Relaxed structures from a DFT study of a free-standing (110) film of 2 cation layers cut from tetragonal (P42/nmc) ZrO2; indexed on a 3.6 × 3.6 × 5.2 Å cell, in-plane lattice relaxed, with areas as cut, bare

They can include metastable forms, forms that only their symmetry keeps from distorting, and reference structures, such as a clean host or a free molecule. Many lattices were held, and may come from another functional. Learned potentials proposed many of the starting structures, and made any amorphous part.

A film (8 O and 4 Zr atoms), relaxed in r2SCAN+rVV10 with its symmetry held with the lattice free:
12
Lattice="4.5197 0 0 0 4.5183 0 0 0 18.2" pbc="T T F"
O 2.26 1.942 6.99
O 0 4.201 6.99
Zr 0 1.969 7.74
Zr 2.26 4.228 7.74
O 1.13 0.835 9.1
O 3.39 0.836 9.1
O 1.13 3.094 9.1
O 3.39 3.095 9.1
Zr 2.26 1.969 10.46
Zr 0 4.228 10.46
O 0 1.942 11.21
O 2.26 4.201 11.21
